Relaxed surfaces of SnGe25Si14 (P-4)

Miller indices refer to the conventional cell with roughly a = 12.5 Å, c = 5.6 Å. A slab's termination, or an adsorbate's site, needn't be the most stable one. Unless it was free, the lattice is the bulk crystal's, which may come from another functional.

A (130) slab (75 Ge, 42 Si and 3 Sn atoms), relaxed in r2SCAN with the first 44 atoms held:
120
Lattice="5.6051 0 0 0 39.6186 0 0 0 26.1609" pbc="T T F"
Si 2.803 9.05 11.102
Ge 4.173 18.983 11.059
Si 2.808 28.925 11.097
Ge 4.214 38.855 11.129
Ge 0.009 26.169 11.448
Si 5.603 6.32 11.503
Ge 1.391 16.282 11.459
Ge 1.432 36.021 11.521
Si 2.803 23.364 11.821
Si 2.797 3.559 11.887
Ge 4.183 33.294 11.889
Ge 4.085 13.563 11.951
Si 0.002 0.808 12.298
Ge 5.596 20.563 12.259
Ge 1.422 30.501 12.294
Ge 1.52 10.63 12.372
Ge 4.215 7.89 12.669
Si 2.792 17.828 12.676
Ge 4.215 27.767 12.682
Si 2.813 37.638 12.676
Ge 1.52 25.027 12.979
Ge 1.422 5.156 13.058
Ge 5.596 15.094 13.092
Si 0.002 34.848 13.053
Ge 4.085 22.094 13.401
Ge 4.183 2.363 13.463
Si 2.803 12.293 13.53
Si 2.797 32.097 13.464
Si 5.603 29.337 13.848
Ge 1.432 39.254 13.831
Ge 0.009 9.488 13.903
Ge 1.391 19.375 13.893
Si 2.803 26.607 14.25
Ge 4.214 36.421 14.223
Si 2.808 6.731 14.254
Ge 4.173 16.673 14.292
Ge 1.39 33.682 14.623
Ge 0 3.962 14.657
Ge 1.39 13.86 14.69
Sn 0 23.771 14.657
Ge 4.173 30.869 15.021
Si 2.808 1.192 15.059
Ge 4.214 11.122 15.091
Si 2.803 20.936 15.064
Si 2.375 36.308 7.292
Ge 2.021 23.901 7.46
Ge 5.317 26.781 7.629
Ge 3.909 2.05 7.659
Si 2.255 30.626 7.807
Ge 5.125 7.944 8.047
Ge 4.885 13.966 8.146
Si 0.792 34.733 8.068
Ge 2.375 4.066 8.208
Si 3.425 12.035 8.192
Ge 1.846 18.202 8.173
Ge 3.681 22.172 8.373
Si 0.393 29.006 8.388
Si 3.104 25.874 8.633
Ge 1.788 38.169 8.613
Ge 3.927 16.235 8.742
Ge 4.241 35.6 8.704
Si 3.178 6.277 8.823
Ge 0.119 3.214 9.049
Ge 1.52 13.231 8.989
Si 0.221 23.097 9.014
Ge 1.511 32.669 9.013
Ge 4.165 9.962 9.295
Ge 4.072 30.091 9.416
Si 2.945 0.539 9.457
Si 2.78 20.159 9.451
Si 0.108 17.504 9.828
Ge 1.494 27.294 9.832
Ge 1.321 7.481 9.875
Ge 5.575 37.287 9.945
Si 2.796 14.773 10.318
Ge 4.273 24.537 10.265
Si 2.817 34.394 10.268
Ge 4.277 4.717 10.375
Sn 5.567 11.826 10.615
Ge 1.377 21.764 10.648
Ge 1.409 1.926 10.72
Ge 5.52 31.704 10.655
Ge 1.434 28.234 15.388
Ge 0.031 38.082 15.439
Ge 1.513 8.292 15.519
Si 5.564 18.241 15.512
Si 2.788 15.482 15.836
Si 2.766 35.224 15.793
Ge 4.184 5.635 15.871
Ge 4.044 25.55 16.012
Ge 1.483 2.731 16.253
Si 5.583 12.714 16.292
Ge 0.1 32.405 16.295
Ge 1.386 22.421 16.434
Si 2.918 9.893 16.728
Ge 4.145 19.843 16.721
Si 2.807 29.758 16.664
Ge 4.105 39.555 16.73
Ge 1.455 36.833 17.042
Si 5.536 7.33 17.094
Ge 1.286 16.954 17.097
Ge 0.388 26.779 17.058
Si 2.84 4.36 17.442
Ge 3.972 14.119 17.428
Si 3.338 23.533 17.358
Ge 3.767 33.581 17.376
Si 5.244 1.957 17.519
Ge 1.022 11.008 17.831
Ge 3.9 27.797 17.836
Si 3.331 17.901 17.952
Ge 1.866 31.702 18.036
Ge 0.712 5.314 18.147
Ge 5.171 21.78 18.132
Sn 4.677 36.018 18.112
Si 1.763 13.254 18.196
Ge 2.445 25.714 18.162
Ge 4.61 9.236 18.461
Si 3.017 38.113 18.457
Ge 0.29 15.202 18.719
Ge 4.591 3.656 19.057

A (201) slab (75 Ge, 42 Si and 3 Sn atoms), relaxed in r2SCAN with the first 44 atoms held:
120
Lattice="12.5285 0 0 0 16.8117 0 0 0 26.6343" pbc="T T F"
Si 11.246 3.698 11.14
Si 5.007 12.146 11.096
Ge 5.637 1.429 11.317
Ge 11.867 9.97 11.328
Sn 0 7.475 11.521
Ge 6.264 15.881 11.521
Ge 6.849 5.105 11.72
Ge 0.665 13.573 11.719
Si 7.522 2.798 11.938
Si 1.283 11.253 11.901
Ge 8.117 8.898 12.113
Ge 1.899 0.46 12.198
Si 2.527 14.958 12.349
Ge 8.726 6.53 12.354
Ge 3.166 4.21 12.576
Ge 9.362 12.623 12.57
Si 3.764 1.879 12.775
Si 9.967 10.3 12.754
Ge 4.412 7.907 13.001
Ge 10.63 16.4 12.978
Si 5.024 5.591 13.204
Ge 11.269 14.052 13.169
Ge 11.863 3.26 13.426
Ge 5.68 11.673 13.365
Si 0 0.945 13.617
Si 6.264 9.337 13.602
Ge 6.891 15.417 13.844
Ge 0.661 7.007 13.979
Si 7.504 13.095 14.012
Ge 1.26 4.648 14.063
Ge 1.988 10.692 14.124
Ge 8.159 2.326 14.22
Si 8.764 0.004 14.452
Si 2.561 8.388 14.465
Ge 3.137 14.499 14.623
Ge 9.392 6.043 14.668
Si 10.002 3.732 14.872
Ge 3.802 12.145 14.851
Ge 10.54 9.706 15.006
Ge 4.37 1.392 15.056
Si 11.246 7.435 15.317
Si 5.007 15.883 15.273
Ge 5.637 5.167 15.494
Ge 11.867 13.708 15.505
Ge 6.919 1.39 7.217
Sn 11.777 3.079 7.151
Ge 0.877 9.884 7.162
Ge 5.403 11.652 7.312
Ge 11.934 5.773 7.687
Ge 5.567 14.101 7.792
Ge 3.04 0.595 8.028
Ge 9.251 8.949 8.035
Ge 9.065 2.681 8.072
Si 0.883 7.637 8.104
Si 2.895 11.238 8.138
Si 7.048 15.979 8.154
Ge 8.286 4.936 8.507
Si 9.898 6.676 8.589
Ge 1.998 13.399 8.557
Si 3.613 15.143 8.674
Ge 5.644 8.024 8.813
Ge 11.381 10.035 8.814
Si 5.077 1.618 8.937
Ge 11.797 16.439 8.931
Ge 4.573 3.966 9.188
Ge 10.809 12.387 9.207
Si 6.217 5.711 9.433
Si 12.444 14.132 9.452
Ge 0.542 3.237 9.646
Ge 6.774 11.592 9.57
Ge 1.288 0.837 9.81
Si 7.536 9.249 9.77
Ge 2.121 6.934 9.983
Ge 8.268 15.357 10.089
Si 2.493 4.566 10.225
Si 8.694 12.969 10.224
Ge 9.406 2.285 10.528
Ge 3.166 10.746 10.499
Ge 3.978 8.395 10.617
Si 10.123 16.789 10.658
Ge 10.521 5.948 10.839
Ge 4.365 14.452 10.909
Ge 6.257 2.816 15.64
Ge 0.532 0.508 15.93
Ge 6.848 8.868 15.898
Sn 0.052 11.211 15.865
Si 1.241 15.026 16.041
Si 7.494 6.548 16.062
Ge 1.924 4.231 16.442
Ge 8.08 12.727 16.362
Si 2.45 1.883 16.46
Ge 8.713 10.314 16.569
Ge 9.502 16.363 16.755
Ge 3.026 7.864 16.852
Si 3.878 5.574 17.03
Si 4.808 9.415 16.965
Si 10.048 14.036 17
Ge 10.866 3.153 17.136
Ge 4.495 11.756 17.24
Ge 11.893 6.909 17.632
Ge 5.441 15.385 17.643
Si 7.362 16.804 17.658
Ge 11.401 0.82 17.802
Si 8.801 3.927 17.941
Si 0.059 4.625 17.918
Ge 7.061 2.309 17.988
Si 2.267 12.167 18.006
Si 6.368 13.086 18.098
Ge 7.846 6.064 18.417
Ge 0.847 10.363 18.438
Ge 1.428 14.363 18.356
Ge 3.522 1.179 18.472
Si 9.775 7.689 18.465
Ge 1.37 7.987 18.727
Si 11.266 11.362 18.684
Si 4.979 3.098 18.769
Ge 9.228 9.983 19.018
Ge 11.392 13.727 19.061
Ge 5.093 5.476 19.235
Ge 3.539 15.68 19.461

A (310) slab (75 Ge, 42 Si and 3 Sn atoms), relaxed in r2SCAN with the first 40 atoms held:
120
Lattice="5.6051 0 0 0 39.6186 0 0 0 24.3426" pbc="T T F"
Ge 1.52 19.808 11.102
Si 2.808 1.974 11.214
Si 2.813 5.943 11.216
Ge 1.432 7.929 11.17
Si 2.808 9.911 11.219
Ge 1.422 11.89 11.231
Si 2.797 13.869 11.209
Ge 1.39 15.832 11.186
Si 2.803 17.782 11.173
Si 2.803 21.833 11.17
Ge 1.391 23.784 11.171
Si 2.792 25.752 11.216
Ge 1.39 35.672 11.247
Si 2.797 37.635 11.223
Ge 1.422 39.614 11.202
Ge 1.432 3.957 11.262
Ge 1.391 27.72 11.262
Si 2.803 29.671 11.262
Ge 1.52 31.696 11.331
Si 2.803 33.722 11.259
Ge 0 0 13.197
Ge 4.183 1.996 13.193
Si 0.002 3.938 13.192
Ge 4.214 5.897 13.184
Ge 0.009 7.917 13.154
Ge 4.215 9.935 13.182
Si 5.603 11.891 13.173
Ge 4.173 13.821 13.192
Ge 5.596 15.804 13.204
Ge 4.085 17.714 13.199
Sn 0 19.809 13.197
Ge 4.085 21.905 13.196
Ge 5.596 23.815 13.19
Ge 4.173 25.798 13.202
Si 5.603 27.728 13.221
Ge 4.215 29.683 13.212
Ge 0.009 31.702 13.241
Ge 4.214 33.721 13.21
Si 0.002 35.681 13.203
Ge 4.183 37.623 13.201
Ge 1.373 31.667 6.605
Ge 1.135 35.597 6.849
Ge 1.204 11.94 6.85
Ge 1.29 19.818 6.914
Si 3.017 1.958 7
Si 3.034 5.937 7.006
Ge 1.222 15.863 7.048
Ge 1.206 23.775 7.034
Ge 1.161 27.712 6.951
Si 2.34 29.717 7.641
Si 2.341 33.626 7.622
Ge 1.683 0.075 7.719
Ge 1.869 3.95 7.716
Ge 1.707 7.833 7.696
Si 2.459 10.057 7.702
Si 2.373 13.867 7.735
Si 2.408 37.458 7.728
Si 2.396 17.847 7.759
Si 2.391 21.8 7.754
Si 2.34 25.771 7.77
Ge 0.058 19.796 9.131
Sn 0.149 31.693 9.067
Ge 4.122 1.992 9.204
Ge 5.594 3.969 9.235
Ge 4.134 5.957 9.205
Ge 0.109 11.912 9.162
Ge 4.208 13.879 9.227
Si 0.03 15.816 9.18
Ge 4.252 17.775 9.224
Ge 4.251 21.822 9.217
Si 0.026 23.781 9.174
Ge 4.192 25.699 9.242
Ge 0.004 27.685 9.204
Ge 4.096 29.631 9.226
Ge 4.096 33.758 9.212
Ge 0.07 35.684 9.164
Si 5.517 0.041 9.285
Si 5.535 7.909 9.257
Ge 4.244 9.936 9.258
Ge 4.216 37.645 9.266
Ge 1.447 3.961 15.13
Ge 1.53 7.916 15.109
Ge 1.422 11.863 15.125
Ge 1.48 35.669 15.135
Ge 1.489 -0.002 15.187
Si 2.849 1.991 15.211
Si 2.869 5.917 15.198
Si 2.86 9.922 15.194
Si 2.825 13.823 15.202
Ge 1.452 15.807 15.213
Ge 1.446 23.81 15.205
Si 2.844 25.769 15.214
Ge 1.471 27.743 15.156
Si 2.87 29.71 15.219
Ge 1.515 31.706 15.228
Si 2.873 33.701 15.214
Si 2.864 37.641 15.22
Si 2.866 17.745 15.268
Ge 1.629 19.806 15.311
Si 2.855 21.868 15.259
Si 5.182 15.864 16.623
Ge 5.264 19.842 16.645
Si 5.191 23.833 16.635
Si 5.214 31.693 16.607
Si 5.182 39.556 16.565
Ge 5.165 3.878 16.66
Ge 5.151 11.952 16.678
Ge 5.201 27.745 16.677
Ge 5.208 35.629 16.656
Sn 5.149 7.92 16.81
Ge 3.999 1.855 17.37
Ge 3.942 13.957 17.385
Ge 4.07 17.816 17.389
Ge 4.066 21.867 17.372
Ge 3.963 25.745 17.397
Ge 4.014 29.769 17.389
Ge 4.015 33.621 17.387
Ge 4.012 37.642 17.386
Ge 3.797 5.746 17.478
Ge 3.778 10.083 17.486

A (211) slab (75 Ge, 42 Si and 3 Sn atoms), relaxed in r2SCAN with the first 44 atoms held:
120
Lattice="13.7252 0 0 -4.5781 16.1763 0 0 0 26.168" pbc="T T F"
Si 3.376 11.66 11.063
Ge 10.333 11.662 11.103
Ge -1.157 15.695 11.124
Ge 5.744 15.732 11.103
Ge -0.009 1.444 11.477
Ge 6.829 1.505 11.485
Si -0.016 13.604 11.478
Si 6.885 13.643 11.471
Ge 3.45 3.394 11.882
Ge 10.295 3.392 11.947
Si -3.439 15.534 11.884
Ge 3.415 15.571 11.869
Si 4.565 1.296 12.293
Si 11.453 1.315 12.288
Ge 6.819 5.318 12.301
Ge -0.013 5.366 12.293
Ge 1.14 3.24 12.685
Si 7.998 3.246 12.692
Ge 3.427 7.25 12.697
Ge 10.316 7.295 12.706
Si 4.551 5.167 13.084
Si 11.436 5.189 13.084
Ge -0.03 9.181 13.058
Ge 6.841 9.218 13.245
Ge 3.375 11.043 13.381
Si 1.145 7.116 13.479
Ge 8.004 7.096 13.514
Ge 10.317 11.137 13.503
Ge -0.026 13.125 13.833
Ge 7.005 13.094 13.802
Si -2.28 9.05 13.89
Si 4.543 9.013 13.899
Ge -3.387 15.057 14.249
Ge 1.102 10.983 14.254
Si 8.052 10.996 14.307
Ge 3.345 15.193 14.274
Ge 11.443 0.835 14.639
Ge 4.536 0.815 14.66
Si -2.289 12.94 14.659
Sn 4.569 12.946 14.666
Si 1.087 14.896 15.026
Ge 1.132 2.755 15.087
Ge 8.033 2.792 15.065
Ge 8.044 14.899 15.065
Ge 5.792 0.158 7.507
Ge 12.537 0.324 7.544
Si 2.555 10.517 7.544
Si 10.128 10.67 7.516
Ge 5.658 11.857 7.67
Ge 0.899 12.186 7.817
Ge 8.318 12.217 7.78
Ge 2.252 2.186 7.938
Si -1.582 12.148 8.045
Ge 4.638 14.062 8.07
Ge -2.332 14.404 8.153
Si 9.028 14.461 8.287
Si 2.198 14.238 8.393
Ge 3.567 0.187 8.679
Si 5.841 16.098 8.706
Ge 9.141 1.931 8.818
Ge 9.135 6.141 8.893
Si 6.781 1.793 9.042
Ge 5.72 7.813 8.976
Si 0.091 1.796 9.055
Ge -1.058 3.871 9.233
Ge 5.761 3.959 9.213
Ge -1.144 8 9.191
Si 3.378 3.733 9.452
Ge 10.245 4.001 9.497
Ge 2.3 5.848 9.628
Ge 9.421 9.857 9.749
Si -0.063 5.936 9.9
Si 6.936 5.924 9.926
Ge 2.244 9.877 9.873
Ge 3.589 7.805 10.239
Ge 5.617 11.991 10.238
Si 10.42 7.697 10.274
Ge -1.056 11.758 10.396
Sn 6.877 9.622 10.539
Si -0.027 9.586 10.669
Ge 9.164 13.788 10.669
Ge 2.237 13.738 10.754
Si 2.27 0.661 15.442
Si 9.174 0.716 15.428
Ge 4.543 4.768 15.494
Ge 11.476 4.766 15.464
Si 12.557 2.633 15.781
Ge 5.714 2.605 15.888
Ge 1.052 6.56 15.867
Ge 7.918 6.571 15.981
Si 2.256 4.474 16.32
Si 9.199 4.534 16.269
Ge -2.214 8.431 16.274
Ge 4.706 8.543 16.34
Si 2.36 8.423 16.559
Si 9.169 8.463 16.691
Ge 1.206 10.498 16.72
Ge 7.914 10.478 16.719
Si 5.676 6.389 16.89
Ge -1.136 6.327 17.08
Si -1.162 10.417 17.057
Ge -2.183 12.566 17.069
Si 2.481 12.449 17.318
Si 9.193 12.365 17.34
Ge 4.82 12.459 17.358
Ge 1.064 14.355 17.379
Ge 7.943 14.38 17.532
Ge 2.502 0.065 17.82
Ge 9.43 0.187 17.795
Ge 5.743 10.2 17.929
Si 0.147 0.109 18.016
Sn 6.813 0.411 18.215
Ge -0.652 2.34 18.17
Si 3.237 2.314 18.33
Ge 10.557 2.34 18.392
Ge 5.706 2.812 18.441
Ge 1.505 3.929 18.666
Ge 8.826 4.056 18.65
Ge -1.054 14.113 18.696
Si 5.792 14.274 18.679

A (110) slab (100 Ge, 56 Si and 4 Sn atoms), relaxed in r2SCAN:
160
Lattice="11.2102 0 0 0 17.718 0 0 0 32.0392" pbc="T T F"
Sn 10.76 9.52 6.841
Ge 1.87 4.974 7.193
Ge 9.548 15.827 7.788
Si 2.986 11.434 7.918
Ge 3.707 15.525 7.873
Ge 10.449 0.365 8.009
Si 8.907 2.238 7.96
Ge 2.046 13.588 8.016
Ge 10.081 7.451 8.318
Si 2.472 3.072 8.441
Ge 3.682 6.232 8.466
Si 8.919 10.66 8.46
Ge 5.868 5.167 8.611
Ge 6.854 9.543 8.662
Ge 1.425 0.974 8.932
Ge 0.064 5.391 8.916
Ge 1.411 9.797 8.88
Si 11.155 14.304 8.868
Ge 7.389 1.055 9.26
Si 5.148 14.348 9.311
Ge 4.303 3.581 9.831
Ge 9.825 3.575 9.789
Si 2.747 7.992 9.822
Ge 4.223 12.257 9.841
Ge 9.833 12.451 9.767
Si 8.411 16.711 9.779
Si 2.783 16.811 9.753
Si 8.357 8.012 9.858
Ge 6.936 6.209 10.637
Si 0.003 1.84 10.744
Si 5.637 1.786 10.702
Ge 5.73 10.531 10.651
Ge 0.053 10.645 10.738
Ge 7.006 14.974 10.662
Ge 1.392 15.065 10.691
Ge 1.38 6.248 10.825
Ge 4.217 0.007 11.496
Si 8.379 4.479 11.529
Ge 9.791 0.039 11.555
Si 2.803 4.441 11.604
Ge 4.207 8.84 11.567
Ge 9.803 8.871 11.624
Si 8.4 13.219 11.566
Si 2.831 13.3 11.589
Ge 7.04 2.676 12.449
Si 5.595 7.083 12.437
Ge 1.427 2.662 12.486
Si 11.18 7.135 12.544
Ge 1.446 11.543 12.528
Ge 7.028 11.47 12.493
Ge 5.6 15.918 12.451
Ge 11.176 15.921 12.473
Si 2.832 0.891 13.286
Si 8.416 0.911 13.318
Ge 4.184 5.375 13.349
Ge 9.762 5.364 13.325
Si 2.823 9.739 13.344
Si 8.411 9.729 13.387
Ge 4.209 14.119 13.382
Ge 9.776 14.111 13.362
Ge 1.53 16.782 14.138
Ge 7.129 16.784 14.149
Ge 5.596 3.591 14.226
Ge 11.193 3.604 14.237
Ge 7.01 7.945 14.198
Si 5.608 12.356 14.227
Si 11.197 12.38 14.245
Ge 1.424 7.99 14.255
Ge 4.1 1.868 15.083
Ge 9.698 1.88 15.09
Si 2.796 6.214 15.136
Si 8.391 6.202 15.134
Ge 4.181 10.635 15.125
Ge 9.79 10.636 15.134
Si 2.797 14.994 15.117
Si 8.393 14.991 15.126
Sn 0.009 0.004 16.011
Ge 6.989 4.462 16.049
Ge 5.613 8.845 15.994
Ge 0.007 8.873 16.046
Ge 6.988 13.235 15.986
Ge 1.384 13.256 15.99
Sn 5.614 17.714 16.028
Ge 1.383 4.483 16.053
Si 2.788 2.727 16.913
Si 8.402 2.724 16.922
Ge 4.185 7.082 16.906
Ge 9.786 7.083 16.914
Si 2.785 11.516 16.905
Si 8.401 11.504 16.904
Ge 4.093 15.838 16.949
Ge 9.705 15.85 16.956
Si 5.592 5.337 17.794
Si 0.003 5.362 17.813
Ge 7.029 9.728 17.784
Ge 1.404 9.773 17.842
Ge 5.588 14.114 17.802
Ge 11.201 14.127 17.813
Ge 1.524 0.934 17.89
Ge 7.135 0.936 17.901
Ge 4.171 3.607 18.677
Ge 9.815 3.599 18.657
Si 2.806 7.989 18.652
Si 8.428 7.979 18.695
Ge 9.789 12.343 18.69
Ge 4.157 12.354 18.714
Si 2.81 16.807 18.722
Si 8.437 16.827 18.753
Ge 1.423 6.248 19.547
Ge 7.051 6.175 19.511
Si 5.575 10.583 19.495
Ge 5.571 1.797 19.566
Ge 11.205 1.8 19.588
Si 11.2 10.635 19.603
Ge 1.434 15.042 19.59
Ge 7.032 15.056 19.553
Ge 4.198 8.847 20.415
Si 8.408 13.277 20.435
Si 8.436 4.418 20.45
Si 2.795 4.499 20.473
Ge 9.813 8.878 20.473
Si 2.774 13.239 20.51
Ge 4.186 17.679 20.484
Ge 9.822 17.711 20.543
Ge 6.986 11.47 21.214
Ge 6.997 2.653 21.348
Ge 5.658 7.073 21.301
Si 0.032 15.932 21.337
Si 5.608 15.878 21.295
Ge 1.401 2.744 21.378
Ge 0.125 7.187 21.388
Ge 1.331 11.509 21.402
Ge 9.829 5.46 22.198
Si 2.752 9.706 22.181
Si 8.352 9.726 22.217
Ge 9.908 14.137 22.208
Si 8.389 0.907 22.287
Si 2.806 1.007 22.26
Ge 4.227 5.267 22.272
Ge 4.22 14.143 22.25
Si 10.753 3.37 22.729
Ge 1.784 16.663 22.779
Ge 5.67 12.327 23.123
Ge 7.03 16.744 23.107
Si 5.55 3.414 23.171
Ge 7.016 7.921 23.16
Ge 1.249 8.175 23.377
Ge 0.262 12.551 23.428
Si 3.314 7.058 23.579
Ge 9.287 11.486 23.573
Si 8.077 14.646 23.598
Ge 4.476 10.267 23.721
Ge 7.652 4.13 24.023
Ge 4.843 17.353 24.03
Si 8.591 6.284 24.121
Si 3.302 15.48 24.079
Ge 9.313 2.193 24.166
Ge 3.943 1.891 24.251
Ge 7.475 12.744 24.846
Sn 5.155 8.198 25.198

A (210) slab (100 Ge, 56 Si and 4 Sn atoms), relaxed in r2SCAN:
160
Lattice="11.2102 0 0 0 28.0146 0 0 0 25.4858" pbc="T T F"
Sn 10.506 0.997 7.143
Si 3.077 10.304 7.409
Si 2.186 14.521 7.624
Ge 6.876 8.163 7.672
Ge 7.613 12.568 7.706
Ge 9.563 22.07 7.696
Ge 4.836 26.855 7.699
Ge 4.086 22.344 7.752
Ge 10.082 26.438 7.891
Ge 1.784 12.242 8.067
Ge 9.97 17.989 8.096
Ge 6.985 4.03 8.197
Ge 1.189 4.204 8.156
Ge 10.885 24.162 8.177
Ge 1.859 8.417 8.327
Si 8.004 10.27 8.29
Ge 4.088 18.391 8.295
Ge 5.256 24.51 8.264
Si 8.417 2.013 8.731
Si 2.533 6.181 8.677
Si 7.973 6.182 8.669
Ge 0.191 15.816 8.657
Si 10.823 20.162 8.669
Si 5.244 20.471 8.761
Ge 9.631 13.958 9.041
Ge 6.828 0.11 9.083
Ge 1.323 0.326 9.113
Si 2.439 2.458 9.228
Ge 4.129 14.339 9.196
Ge 5.353 16.502 9.231
Si 5.718 12.435 9.328
Si 2.968 26.5 9.384
Ge 4.221 10.483 9.605
Si 11.16 12.233 9.57
Si 8.384 26.372 9.595
Ge 1.547 24.522 9.719
Ge 5.643 8.458 9.836
Ge 9.839 10.294 9.755
Ge 7.115 24.374 9.798
Ge 0.024 8.327 9.927
Si 2.86 22.483 9.854
Si 8.542 22.469 9.911
Ge 7.223 20.449 10.035
Ge 9.872 6.306 10.095
Ge 1.484 20.493 10.09
Ge 4.345 6.383 10.182
Si 8.687 18.504 10.195
Si 5.764 4.421 10.308
Si 0.038 4.341 10.381
Si 2.783 18.471 10.359
Ge 7.34 16.512 10.568
Ge 9.735 2.453 10.739
Ge 1.475 16.433 10.708
Ge 4.255 2.566 10.773
Si 8.502 14.469 11.08
Ge 0.042 0.603 11.204
Ge 5.621 0.563 11.154
Si 2.826 14.517 11.217
Ge 7.002 12.617 11.366
Ge 1.425 12.571 11.457
Ge 4.169 26.654 11.48
Ge 9.842 26.657 11.484
Si 2.876 10.642 11.641
Si 8.405 10.645 11.672
Si 0.069 24.746 11.671
Si 5.614 24.707 11.688
Ge 4.201 22.757 11.844
Ge 1.5 8.653 11.885
Ge 7.044 8.666 11.85
Ge 9.884 22.793 11.878
Si 8.425 6.691 12.04
Ge 5.623 20.751 11.998
Si 2.831 6.647 12.079
Ge 0.052 20.794 12.093
Ge 1.408 4.699 12.347
Ge 7.069 4.718 12.325
Ge 4.087 18.861 12.341
Ge 9.769 18.888 12.314
Sn 5.647 16.803 12.634
Si 2.843 2.811 12.747
Si 8.448 2.792 12.739
Sn 0.042 16.814 12.852
Ge 7.013 0.904 13.139
Ge 9.692 14.757 13.145
Ge 1.464 0.885 13.161
Ge 4.164 14.73 13.171
Ge 5.657 12.823 13.393
Si 2.82 26.927 13.446
Si 8.436 26.97 13.407
Ge 0.017 12.866 13.487
Ge 4.279 10.825 13.608
Ge 9.806 10.861 13.641
Ge 1.439 24.951 13.636
Ge 7.105 24.964 13.601
Si 0.009 8.911 13.798
Si 5.674 8.871 13.814
Si 2.8 22.972 13.814
Si 8.481 22.975 13.845
Ge 4.237 6.96 14.002
Ge 9.774 6.964 14.005
Ge 7.03 21.047 14.029
Ge 1.397 21.001 14.12
Ge 0.016 5.04 14.332
Ge 5.647 5 14.282
Si 8.431 19.1 14.269
Si 2.897 19.148 14.406
Ge 9.86 3.037 14.713
Ge 4.129 3.15 14.747
Ge 7.08 17.184 14.778
Ge 1.735 17.106 14.918
Si 5.643 1.262 15.105
Si 8.389 15.146 15.127
Si 0.158 1.181 15.177
Si 3.082 15.113 15.291
Ge 9.95 27.235 15.304
Ge 7.089 13.125 15.396
Ge 4.267 27.312 15.39
Ge 1.618 13.169 15.451
Si 2.937 11.148 15.575
Si 8.465 11.134 15.632
Ge 0.038 25.159 15.65
Ge 5.629 25.29 15.558
Ge 1.51 9.243 15.688
Ge 4.234 23.323 15.731
Ge 7.152 9.095 15.767
Si 2.779 7.246 15.891
Si 5.555 21.384 15.916
Ge 9.827 23.135 15.88
Si 8.573 7.117 16.101
Si 0.113 21.183 16.158
Si 8.045 3.145 16.258
Ge 10.958 17.115 16.255
Ge 9.734 19.279 16.29
Ge 6.928 5.277 16.372
Ge 1.223 5.493 16.403
Ge 4.026 19.66 16.445
Si 10.849 13.147 16.725
Si 2.812 3.589 16.754
Si 5.218 13.455 16.817
Ge 5.796 17.801 16.829
Si 2.368 27.435 16.817
Si 8.138 27.437 16.809
Ge 10.861 9.107 17.222
Ge 9.693 15.226 17.191
Si 2.399 23.347 17.196
Ge 7.464 25.2 17.159
Ge 6.795 1.399 17.329
Ge 1.38 1.573 17.289
Ge 5.28 9.455 17.309
Ge 4.365 15.629 17.39
Ge 7.389 21.375 17.419
Ge 4.476 7.18 17.595
Ge 9.691 11.274 17.733
Ge 10.441 6.763 17.787
Ge 3.958 11.547 17.79
Ge 2.008 21.05 17.78
Ge 1.271 25.454 17.814
Si 7.791 19.097 17.861
Si 8.683 23.313 18.077
Sn 4.901 4.606 18.343
